Relaxed structures from a DFT study of Al(C2H5)2(EtCp) adsorbed on Al/Ni-terminated NiAl(110)

They can include metastable forms and reference structures, such as a clean host or a free molecule. Learned potentials proposed many of the starting structures, and made any amorphous part.

A slab (Al57C11H19Ni56), relaxed in rev-vdW-DF2 with the first 56 atoms held:
143
Lattice="14.112 0 0 -4.704 11.6418 0 0 0 25" pbc="T T F"
Ni 0 0 6
Ni 7.056 0 6
Al 4.704 0.832 6
Al 11.76 0.832 6
Ni 2.352 1.663 6
Ni 9.408 1.663 6
Al 0 2.495 6
Al 7.056 2.495 6
Ni 4.704 3.326 6
Ni 11.76 3.326 6
Al 2.352 4.158 6
Al 9.408 4.158 6
Ni 0 4.989 6
Ni 7.056 4.989 6
Al -2.352 5.821 6
Al 4.704 5.821 6
Ni 2.352 6.652 6
Ni 9.408 6.652 6
Al 0 7.484 6
Al 7.056 7.484 6
Ni -2.352 8.316 6
Ni 4.704 8.316 6
Al 2.352 9.147 6
Al 9.408 9.147 6
Ni 0 9.979 6
Ni 7.056 9.979 6
Al -2.352 10.81 6
Al 4.704 10.81 6
Ni 3.528 0 8.037
Ni 10.584 0 8.037
Al 1.176 0.832 8.037
Al 8.232 0.832 8.037
Ni 5.88 1.663 8.037
Ni 12.936 1.663 8.037
Al 3.528 2.495 8.037
Al 10.584 2.495 8.037
Ni 1.176 3.326 8.037
Ni 8.232 3.326 8.037
Al -1.176 4.158 8.037
Al 5.88 4.158 8.037
Ni 3.528 4.989 8.037
Ni 10.584 4.989 8.037
Al 1.176 5.821 8.037
Al 8.232 5.821 8.037
Ni -1.176 6.652 8.037
Ni 5.88 6.652 8.037
Al 3.528 7.484 8.037
Al 10.584 7.484 8.037
Ni 1.176 8.316 8.037
Ni 8.232 8.316 8.037
Al -1.176 9.147 8.037
Al 5.88 9.147 8.037
Ni -3.528 9.979 8.037
Ni 3.528 9.979 8.037
Al 1.176 10.81 8.037
Al 8.232 10.81 8.037
Ni 0.009 0.01 10.041
Ni 2.357 1.662 10.045
Ni 4.694 3.31 10.025
Ni 0.02 5.005 10.022
Al 4.696 5.8 10.048
Ni 2.347 6.637 10.049
Ni -2.332 8.321 10.018
Ni 4.7 8.278 10.046
Al 9.429 9.156 10.046
Ni 0.004 9.976 10.043
Ni 7.069 9.981 10.037
Ni 2.332 11.623 10.02
Al 4.694 0.821 10.059
Al 11.766 0.827 10.053
Ni 9.384 1.671 10.077
Al 0.015 2.499 10.057
Al 7.056 2.494 10.09
Ni 11.761 3.353 10.075
Al 2.352 4.149 10.06
Ni 7.086 4.998 10.128
Al -2.354 5.824 10.095
Ni 9.396 6.622 10.127
Al 0.014 7.492 10.055
Al 7.057 7.491 10.061
Al 2.348 9.133 10.062
Al -2.346 10.813 10.069
Al 4.696 10.791 10.053
Al 9.411 4.159 10.174
Ni 5.833 1.609 11.988
Ni 12.961 1.663 11.97
Ni 1.21 3.315 11.998
Ni 3.502 4.965 11.983
Ni -1.108 6.689 11.981
Ni 5.826 6.671 12.008
Ni 1.177 8.307 12.003
Ni 8.266 8.381 11.955
Ni 3.506 9.94 11.986
Ni -3.515 10.002 11.996
Ni -1.175 11.636 12.003
Ni 5.88 11.615 11.966
Al 8.196 0.728 12.119
Al 10.623 2.442 12.099
Al 5.837 4.132 12.096
Al -1.076 4.162 12.125
Al 10.625 7.537 12.106
Al 5.868 9.149 12.133
Al 1.185 0.835 12.203
Al 3.532 2.479 12.216
Ni 8.201 3.188 12.169
Ni 10.73 5.006 12.193
Al 1.19 5.817 12.22
Al 8.164 5.909 12.25
Al 3.513 7.473 12.193
Al -1.172 9.155 12.206
Al 1.165 10.786 12.211
Al 8.237 10.834 12.194
C 9.323 3.064 14.037
C 10.515 3.957 14.064
C 8.158 3.895 14.154
C 8.586 5.303 14.249
C 10.067 5.312 14.225
Al 5.951 6.785 14.363
H 9.361 2.058 14.461
H 11.461 3.615 14.491
H 7.232 3.535 14.602
H 5.107 4.391 14.821
H -2.208 6.304 14.755
H 10.485 7.357 14.778
H 7.741 8.526 14.858
H 8.126 5.94 15.019
C 10.837 6.337 15.027
H 6.159 9.248 15.002
C 6.744 8.359 15.315
C 5.178 5.296 15.453
H 4.116 5.6 15.57
C 10.667 6.107 16.538
H 6.839 4.67 16.756
C 5.773 4.945 16.823
H 11.045 5.115 16.828
H 9.612 6.17 16.841
C 6.849 8.336 16.846
H 11.227 6.866 17.102
H 7.477 7.505 17.203
H 7.29 9.267 17.24
H 5.253 4.092 17.288
H 5.862 8.219 17.32
H 5.705 5.788 17.525

A slab (Al57C11H19Ni56), relaxed in rev-vdW-DF2 with the first 56 atoms held:
143
Lattice="14.112 0 0 -4.704 11.6418 0 0 0 25" pbc="T T F"
Ni 0 0 6
Ni 7.056 0 6
Al 4.704 0.832 6
Al 11.76 0.832 6
Ni 2.352 1.663 6
Ni 9.408 1.663 6
Al 0 2.495 6
Al 7.056 2.495 6
Ni 4.704 3.326 6
Ni 11.76 3.326 6
Al 2.352 4.158 6
Al 9.408 4.158 6
Ni 0 4.989 6
Ni 7.056 4.989 6
Al -2.352 5.821 6
Al 4.704 5.821 6
Ni 2.352 6.652 6
Ni 9.408 6.652 6
Al 0 7.484 6
Al 7.056 7.484 6
Ni -2.352 8.316 6
Ni 4.704 8.316 6
Al 2.352 9.147 6
Al 9.408 9.147 6
Ni 0 9.979 6
Ni 7.056 9.979 6
Al -2.352 10.81 6
Al 4.704 10.81 6
Ni 3.528 0 8.037
Ni 10.584 0 8.037
Al 1.176 0.832 8.037
Al 8.232 0.832 8.037
Ni 5.88 1.663 8.037
Ni 12.936 1.663 8.037
Al 3.528 2.495 8.037
Al 10.584 2.495 8.037
Ni 1.176 3.326 8.037
Ni 8.232 3.326 8.037
Al -1.176 4.158 8.037
Al 5.88 4.158 8.037
Ni 3.528 4.989 8.037
Ni 10.584 4.989 8.037
Al 1.176 5.821 8.037
Al 8.232 5.821 8.037
Ni -1.176 6.652 8.037
Ni 5.88 6.652 8.037
Al 3.528 7.484 8.037
Al 10.584 7.484 8.037
Ni 1.176 8.316 8.037
Ni 8.232 8.316 8.037
Al -1.176 9.147 8.037
Al 5.88 9.147 8.037
Ni -3.528 9.979 8.037
Ni 3.528 9.979 8.037
Al 1.176 10.81 8.037
Al 8.232 10.81 8.037
Ni 0.001 0.006 10.045
Ni 2.345 1.654 10.027
Ni 11.761 3.333 10.033
Al 9.432 4.177 10.046
Ni -0.004 4.997 10.048
Ni 7.072 4.99 10.047
Ni 9.416 6.658 10.046
Ni -2.348 8.309 10.043
Ni 4.699 8.311 10.039
Ni -0.021 9.962 10.025
Ni 7.058 9.982 10.037
Ni 7.073 0.013 10.104
Al 4.714 0.827 10.098
Al 11.76 0.835 10.058
Ni 9.397 1.669 10.075
Al 0.003 2.492 10.06
Al 7.053 2.485 10.138
Ni 4.718 3.308 10.079
Al 2.352 4.155 10.062
Al -2.349 5.824 10.054
Al 4.706 5.819 10.067
Ni 2.349 6.643 10.051
Al -0.004 7.478 10.078
Al 7.054 7.487 10.067
Al 2.341 9.135 10.06
Al 9.406 9.158 10.061
Al -2.361 10.804 10.053
Al 4.707 10.811 10.071
Ni 10.595 0.012 11.985
Ni 12.94 1.648 11.982
Ni 1.167 3.325 11.985
Ni 8.327 3.433 11.961
Ni 3.529 4.984 11.989
Ni 10.634 5.034 12.046
Ni -1.22 6.621 12.039
Ni 5.883 6.664 11.996
Ni 1.17 8.284 12.006
Ni 8.22 8.344 11.983
Ni -3.529 9.997 11.987
Ni 3.517 9.969 11.968
Ni -1.227 11.6 11.98
Ni 5.823 1.657 12.146
Al 3.468 2.484 12.14
Al -1.156 4.121 12.145
Al 1.14 10.748 12.1
Al 1.165 0.835 12.212
Al 10.623 2.517 12.163
Al 5.891 4.192 12.161
Al 1.169 5.807 12.2
Al 8.251 5.872 12.194
Al 3.529 7.479 12.199
Al 10.557 7.536 12.159
Al -1.187 9.121 12.209
Al 5.868 9.159 12.188
Al 8.231 10.814 12.203
Al 8.256 0.835 12.307
C 6.218 1.405 14.246
Al -2.346 5.894 14.182
H 5.373 0.752 14.477
C 7.603 0.984 14.494
C 6.179 2.814 14.53
H 5.262 3.394 14.642
H 10.394 2.612 14.66
H 9.859 7.706 14.744
H 3.162 11.594 14.739
H 10.345 0.107 14.921
C 7.469 3.236 14.927
C 8.329 2.12 14.964
H -1.181 3.696 14.986
H -2.136 9.009 15.123
H 7.746 4.253 15.204
H -0.209 5.109 15.336
C 10.709 7.229 15.261
C 9.748 2.139 15.436
C -1.244 4.723 15.392
C 10.329 0.775 15.798
C -2.506 8.306 15.889
H 11.366 0.878 16.149
H 10.25 6.601 16.052
H 9.813 2.828 16.294
H -1.619 7.878 16.385
H 9.742 0.289 16.591
H -3.044 8.906 16.641
H 11.369 4.312 16.949
C -1.711 4.684 16.854
H -1.689 5.682 17.317
H -1.074 4.027 17.469

A slab (Al57C11H19Ni56), relaxed in rev-vdW-DF2 with the first 56 atoms held:
143
Lattice="14.112 0 0 -4.704 11.6418 0 0 0 25" pbc="T T F"
Ni 0 0 6
Ni 7.056 0 6
Al 4.704 0.832 6
Al 11.76 0.832 6
Ni 2.352 1.663 6
Ni 9.408 1.663 6
Al 0 2.495 6
Al 7.056 2.495 6
Ni 4.704 3.326 6
Ni 11.76 3.326 6
Al 2.352 4.158 6
Al 9.408 4.158 6
Ni 0 4.989 6
Ni 7.056 4.989 6
Al -2.352 5.821 6
Al 4.704 5.821 6
Ni 2.352 6.652 6
Ni 9.408 6.652 6
Al 0 7.484 6
Al 7.056 7.484 6
Ni -2.352 8.316 6
Ni 4.704 8.316 6
Al 2.352 9.147 6
Al 9.408 9.147 6
Ni 0 9.979 6
Ni 7.056 9.979 6
Al -2.352 10.81 6
Al 4.704 10.81 6
Ni 3.528 0 8.037
Ni 10.584 0 8.037
Al 1.176 0.832 8.037
Al 8.232 0.832 8.037
Ni 5.88 1.663 8.037
Ni 12.936 1.663 8.037
Al 3.528 2.495 8.037
Al 10.584 2.495 8.037
Ni 1.176 3.326 8.037
Ni 8.232 3.326 8.037
Al -1.176 4.158 8.037
Al 5.88 4.158 8.037
Ni 3.528 4.989 8.037
Ni 10.584 4.989 8.037
Al 1.176 5.821 8.037
Al 8.232 5.821 8.037
Ni -1.176 6.652 8.037
Ni 5.88 6.652 8.037
Al 3.528 7.484 8.037
Al 10.584 7.484 8.037
Ni 1.176 8.316 8.037
Ni 8.232 8.316 8.037
Al -1.176 9.147 8.037
Al 5.88 9.147 8.037
Ni -3.528 9.979 8.037
Ni 3.528 9.979 8.037
Al 1.176 10.81 8.037
Al 8.232 10.81 8.037
Ni 2.356 1.67 10.038
Ni 9.41 1.655 10.037
Al 9.399 4.146 10.043
Ni 7.058 4.994 10.046
Al 4.71 5.822 10.046
Ni 9.399 6.64 10.035
Ni 4.719 8.302 10.046
Al 2.367 9.157 10.043
Ni 0.012 9.981 10.024
Ni 7.057 9.966 10.049
Ni 2.354 11.639 10.044
Ni 9.408 11.626 10.037
Al 4.703 0.833 10.064
Al 11.756 0.819 10.062
Al -0.003 2.482 10.062
Al 7.061 2.485 10.063
Ni 4.709 3.337 10.05
Ni 11.759 3.328 10.053
Al 2.366 4.16 10.079
Al -2.34 5.817 10.106
Ni 2.349 6.645 10.064
Al -0.003 7.472 10.098
Al 7.062 7.48 10.071
Ni -2.336 8.29 10.072
Al 9.412 9.136 10.071
Al -2.347 10.808 10.069
Al 4.71 10.805 10.065
Ni 0.007 4.992 10.155
Ni 3.54 0.027 11.995
Ni 5.883 1.647 11.985
Ni 12.931 1.617 11.982
Ni 1.169 3.313 11.97
Ni 8.251 3.312 11.981
Ni 10.514 4.941 11.963
Ni 3.61 5.024 12.036
Ni 5.858 6.622 12.023
Ni 8.217 8.307 12.003
Ni 1.224 8.366 11.954
Ni -3.517 9.966 11.995
Ni 3.536 9.993 11.988
Ni 5.88 11.614 11.997
Ni -1.155 6.641 12.124
Al 3.527 7.52 12.144
Al 10.545 7.476 12.142
Al -1.156 9.191 12.135
Al 1.183 0.819 12.178
Al 8.237 0.829 12.204
Al 3.533 2.515 12.196
Al 10.58 2.454 12.18
Al -1.207 4.094 12.224
Al 5.925 4.11 12.161
Al 8.212 5.814 12.212
Al 5.876 9.13 12.205
Al 1.181 10.817 12.207
Al 8.24 10.788 12.197
Al 1.251 5.804 12.265
Al 4.804 5.813 14.16
C -0.895 6.292 14.255
H -0.594 1.994 14.52
C -1.514 5.013 14.526
C 0.517 6.114 14.524
H -1.409 7.237 14.452
H 11.52 4.866 14.593
H 1.223 6.936 14.649
H 5.984 3.453 14.699
C -0.524 4.091 14.942
C 0.723 4.775 14.915
H 3.374 7.899 14.925
H 11.191 2.589 15.244
H 1.683 4.325 15.167
C 5.723 4.38 15.24
H 7.767 5.168 15.24
C -0.742 2.677 15.385
C 4.124 7.241 15.401
H 5.003 7.899 15.552
C 11.989 2.416 15.985
H 4.954 4.071 15.975
C 6.965 4.927 15.959
H 0.05 2.411 16.105
H 11.902 1.37 16.313
H 6.749 5.85 16.52
H 2.715 6.102 16.65
H 7.384 4.199 16.674
H 11.794 3.069 16.848
C 3.609 6.735 16.757
H 4.368 6.135 17.281
H 3.334 7.567 17.427

A slab (Al57C11H19Ni56), relaxed in rev-vdW-DF2 with the first 56 atoms held:
143
Lattice="14.112 0 0 -4.704 11.6418 0 0 0 25" pbc="T T F"
Ni 0 0 6
Ni 7.056 0 6
Al 4.704 0.832 6
Al 11.76 0.832 6
Ni 2.352 1.663 6
Ni 9.408 1.663 6
Al 0 2.495 6
Al 7.056 2.495 6
Ni 4.704 3.326 6
Ni 11.76 3.326 6
Al 2.352 4.158 6
Al 9.408 4.158 6
Ni 0 4.989 6
Ni 7.056 4.989 6
Al -2.352 5.821 6
Al 4.704 5.821 6
Ni 2.352 6.652 6
Ni 9.408 6.652 6
Al 0 7.484 6
Al 7.056 7.484 6
Ni -2.352 8.316 6
Ni 4.704 8.316 6
Al 2.352 9.147 6
Al 9.408 9.147 6
Ni 0 9.979 6
Ni 7.056 9.979 6
Al -2.352 10.81 6
Al 4.704 10.81 6
Ni 3.528 0 8.037
Ni 10.584 0 8.037
Al 1.176 0.832 8.037
Al 8.232 0.832 8.037
Ni 5.88 1.663 8.037
Ni 12.936 1.663 8.037
Al 3.528 2.495 8.037
Al 10.584 2.495 8.037
Ni 1.176 3.326 8.037
Ni 8.232 3.326 8.037
Al -1.176 4.158 8.037
Al 5.88 4.158 8.037
Ni 3.528 4.989 8.037
Ni 10.584 4.989 8.037
Al 1.176 5.821 8.037
Al 8.232 5.821 8.037
Ni -1.176 6.652 8.037
Ni 5.88 6.652 8.037
Al 3.528 7.484 8.037
Al 10.584 7.484 8.037
Ni 1.176 8.316 8.037
Ni 8.232 8.316 8.037
Al -1.176 9.147 8.037
Al 5.88 9.147 8.037
Ni -3.528 9.979 8.037
Ni 3.528 9.979 8.037
Al 1.176 10.81 8.037
Al 8.232 10.81 8.037
Ni 9.409 1.672 10.034
Ni 11.761 3.319 10.048
Ni -0.005 4.982 10.034
Ni 7.08 5 10.008
Ni 2.354 6.66 10.028
Ni 9.408 6.655 10.04
Ni 4.703 8.326 10.044
Ni -0.018 9.987 10.045
Ni 7.054 9.981 10.042
Al -2.365 10.802 10.035
Ni 7.041 0.014 10.072
Al 4.705 0.84 10.145
Al 11.759 0.83 10.067
Ni 2.361 1.651 10.053
Al -0.002 2.494 10.063
Al 7.039 2.487 10.108
Ni 4.684 3.305 10.109
Al 2.349 4.155 10.065
Al 9.42 4.164 10.061
Al 4.711 5.83 10.055
Al 11.755 5.815 10.062
Al 0.003 7.477 10.065
Al 7.058 7.491 10.07
Ni -2.349 8.313 10.053
Al 9.404 9.144 10.069
Al 2.351 9.155 10.061
Al 4.701 10.816 10.071
Ni -4.7 11.639 10.05
Ni 10.6 0.001 11.995
Ni 12.933 1.664 11.992
Ni 1.17 3.333 11.983
Ni 8.278 3.357 11.978
Ni 3.533 4.991 11.96
Ni 10.592 4.992 11.998
Ni -1.185 6.629 11.978
Ni 5.882 6.681 11.991
Ni 1.191 8.302 11.977
Ni 8.232 8.325 12.001
Ni -3.513 9.982 11.994
Ni 3.514 9.981 11.997
Ni -1.288 11.551 12.02
Al 5.928 4.225 12.069
Al 8.278 0.83 12.155
Al 1.155 0.855 12.167
Ni 5.896 1.653 12.176
Al 10.592 2.495 12.21
Al -1.173 4.154 12.204
Al 1.179 5.817 12.185
Al 8.238 5.834 12.205
Al 3.529 7.481 12.194
Al 10.573 7.48 12.183
Al -1.152 9.098 12.198
Al 5.875 9.162 12.2
Al 1.149 10.783 12.164
Al 8.23 10.809 12.187
Al 3.496 2.47 12.314
Al -2.052 10.798 14.324
C 5.603 1.932 14.418
H 6.625 2.314 14.352
H -1.362 8.178 14.408
H 4.438 3.869 14.463
C 4.427 2.783 14.561
H 1.354 2.44 14.849
H 0.933 9.161 14.919
H 9.671 10.251 14.887
H 0.384 0.353 15.01
C 5.281 0.699 15.019
H 2.385 4.705 15.047
C -1.25 9.06 15.073
C 3.423 2.069 15.238
H 1.272 11.515 15.165
C -3.804 11.06 15.295
C 3.933 0.741 15.472
C 2.097 2.626 15.653
C 0.151 9.014 15.684
C 2.119 4.128 15.946
H -2.01 8.863 15.856
H 0.356 8.037 16.156
H 3.55 0.089 16.266
H 1.125 4.468 16.27
H 1.729 2.071 16.529
H 0.293 9.782 16.461
H 2.844 4.371 16.737
C -3.751 10.932 16.824
H -3.334 9.963 17.141
H 1.571 0.072 17.295
H 9.359 11.009 17.276

A slab (Al57C11H19Ni56), relaxed in rev-vdW-DF2 with the first 56 atoms held:
143
Lattice="14.112 0 0 -4.704 11.6418 0 0 0 25" pbc="T T F"
Ni 0 0 6
Ni 7.056 0 6
Al 4.704 0.832 6
Al 11.76 0.832 6
Ni 2.352 1.663 6
Ni 9.408 1.663 6
Al 0 2.495 6
Al 7.056 2.495 6
Ni 4.704 3.326 6
Ni 11.76 3.326 6
Al 2.352 4.158 6
Al 9.408 4.158 6
Ni 0 4.989 6
Ni 7.056 4.989 6
Al -2.352 5.821 6
Al 4.704 5.821 6
Ni 2.352 6.652 6
Ni 9.408 6.652 6
Al 0 7.484 6
Al 7.056 7.484 6
Ni -2.352 8.316 6
Ni 4.704 8.316 6
Al 2.352 9.147 6
Al 9.408 9.147 6
Ni 0 9.979 6
Ni 7.056 9.979 6
Al -2.352 10.81 6
Al 4.704 10.81 6
Ni 3.528 0 8.037
Ni 10.584 0 8.037
Al 1.176 0.832 8.037
Al 8.232 0.832 8.037
Ni 5.88 1.663 8.037
Ni 12.936 1.663 8.037
Al 3.528 2.495 8.037
Al 10.584 2.495 8.037
Ni 1.176 3.326 8.037
Ni 8.232 3.326 8.037
Al -1.176 4.158 8.037
Al 5.88 4.158 8.037
Ni 3.528 4.989 8.037
Ni 10.584 4.989 8.037
Al 1.176 5.821 8.037
Al 8.232 5.821 8.037
Ni -1.176 6.652 8.037
Ni 5.88 6.652 8.037
Al 3.528 7.484 8.037
Al 10.584 7.484 8.037
Ni 1.176 8.316 8.037
Ni 8.232 8.316 8.037
Al -1.176 9.147 8.037
Al 5.88 9.147 8.037
Ni -3.528 9.979 8.037
Ni 3.528 9.979 8.037
Al 1.176 10.81 8.037
Al 8.232 10.81 8.037
Ni 2.357 1.658 10.043
Ni 9.41 1.665 10.038
Ni 4.691 3.316 10.024
Ni 11.767 3.336 10.045
Ni 0.004 4.99 10.044
Ni 2.351 6.632 10.023
Ni -2.356 8.326 10.04
Al 2.35 9.131 10.048
Ni -0.001 9.971 10.044
Ni -4.682 11.627 10.036
Ni 2.347 11.624 10.036
Al 4.703 0.823 10.069
Al 11.772 0.842 10.053
Al 0.006 2.493 10.064
Al 7.049 2.482 10.06
Al 2.344 4.144 10.059
Al 9.411 4.149 10.057
Ni 7.044 5.01 10.079
Al -2.349 5.822 10.058
Al 4.718 5.821 10.106
Ni 9.391 6.673 10.075
Al 0.004 7.481 10.057
Ni 4.74 8.304 10.1
Al 9.395 9.137 10.09
Ni 7.068 9.958 10.096
Al -2.335 10.816 10.052
Al 4.709 10.816 10.057
Al 7.062 7.492 10.172
Ni 10.596 0.044 11.975
Ni 5.876 1.613 11.998
Ni 12.947 1.698 11.99
Ni 1.175 3.318 12.001
Ni 8.231 3.292 11.979
Ni 3.485 4.932 11.981
Ni 10.593 4.986 11.987
Ni -1.145 6.645 11.974
Ni 1.169 8.303 11.986
Ni -3.498 9.991 11.997
Ni 3.507 9.971 11.951
Ni -1.171 11.631 12.002
Al 5.857 4.058 12.125
Al 8.268 5.753 12.117
Al 3.491 7.455 12.101
Al 10.645 7.458 12.143
Al 8.251 10.889 12.124
Al 1.183 0.835 12.187
Al 8.234 0.812 12.183
Al 3.525 2.467 12.208
Al 10.587 2.507 12.2
Al -1.17 4.169 12.205
Al 1.18 5.811 12.212
Ni 5.878 6.556 12.223
Al -1.17 9.14 12.184
Al 5.843 9.239 12.213
Al 1.173 10.787 12.199
Ni 8.305 8.396 12.271
C 7.034 6.71 14.058
C 7.668 8.05 14.228
Al 9.963 9.397 14.218
C 5.623 6.84 14.328
H 7.578 5.813 14.386
H 3.293 8.684 14.496
H 4.981 6.011 14.629
C 6.554 8.932 14.609
C 5.371 8.211 14.737
H 11.111 7.037 14.806
H -1.103 8.71 14.95
H 6.681 9.973 14.901
H 8.486 8.005 14.972
H 8.439 11.401 14.982
H 4.418 10.851 15.117
C -3.158 8.01 15.304
C 4.072 8.708 15.288
C 9.287 10.847 15.427
H -4.002 11.589 15.438
C -1.808 8.562 15.787
C 4.129 10.113 15.881
H 3.73 7.977 16.043
H 10.316 7.793 16.182
H -1.914 9.537 16.291
H 3.144 10.405 16.269
H -1.31 7.878 16.495
H 4.854 10.171 16.707
H 8.135 9.685 16.9
C 8.959 10.416 16.864
H 9.826 9.945 17.353
H 8.658 11.271 17.492
